Relaxed point defects in VBiO4 (P-4)

Each is one defect in a periodic cell, named by the atoms that it adds and removes. Nearby atoms may have rearranged, and its site needn't be the most stable one. Unless it was free, the lattice is the bulk crystal's, which may come from another functional.

One interstitial He atom (Bi12HeO48V12), relaxed in r2SCAN with the lattice free:
73
Lattice="10.3767 -0.0002 -0.0486 -0.0002 10.3112 0.1267 5.1465 -5.0465 8.8322" pbc="T T T"
V 0.013 0.026 0.005
V 5.217 0.023 -0.018
Bi 2.618 2.564 0.059
V 0.007 5.175 0.07
V 5.21 5.168 0.077
Bi 2.604 7.722 0.083
O 4.428 1.297 0.914
O 9.608 1.276 0.918
O 0.757 3.922 0.966
O 5.961 3.898 0.967
O 4.406 6.411 1.025
O 9.59 6.417 0.984
O 0.757 9.093 1.042
O 5.958 9.072 1.001
O 1.799 1.215 1.84
O 6.922 1.201 1.795
O 1.749 6.386 1.848
O 6.936 6.354 1.868
O 3.418 3.784 2.014
O 8.63 3.775 1.975
O 3.437 8.918 2.024
O 8.62 8.942 2.039
V 2.669 -0.017 2.708
V 7.801 -0.009 2.698
Bi 5.175 2.523 2.829
Bi 10.279 2.532 2.84
V 2.619 5.191 2.764
V 7.824 5.163 2.764
Bi 5.129 7.669 2.917
Bi 10.307 7.688 2.9
O 3.818 0.82 3.612
O 8.851 0.927 3.645
O 3.676 6.099 3.741
O 8.878 6.084 3.726
O 6.787 -0.719 3.828
O 12.025 -0.712 3.811
O 11.922 4.541 3.817
O 6.808 4.443 3.881
He 12.871 2.54 4.401
O 9.547 -1.548 4.914
O 4.338 -1.571 4.963
O 9.544 3.554 4.975
O 4.421 3.677 5.071
O 5.999 1.548 5.201
O 11.032 1.381 5.256
O 5.982 6.673 5.266
O 11.148 6.68 5.251
Bi 7.551 0.144 5.995
Bi 12.735 0.086 5.969
Bi 12.757 5.297 6.031
V 5.119 -2.499 6.097
V 10.293 -2.485 6.067
V 10.281 2.624 6.149
Bi 7.577 5.307 6.073
V 5.145 2.687 6.18
O 8.994 -3.223 6.947
O 14.196 -3.245 6.944
O 6.375 -1.559 6.891
O 11.593 -1.578 6.87
O 11.609 3.536 6.888
O 14.21 1.941 6.998
O 6.42 3.594 6.999
O 8.972 1.933 7.057
O 11.607 -4.273 7.829
O 6.406 -4.245 7.872
O 6.388 0.903 7.926
O 11.596 0.889 7.939
O 9.13 -0.615 7.997
O 14.278 -0.615 7.967
O 14.29 4.547 8.026
O 9.133 4.554 8.033
Bi 12.964 -2.49 8.818
Bi 12.955 2.658 8.858
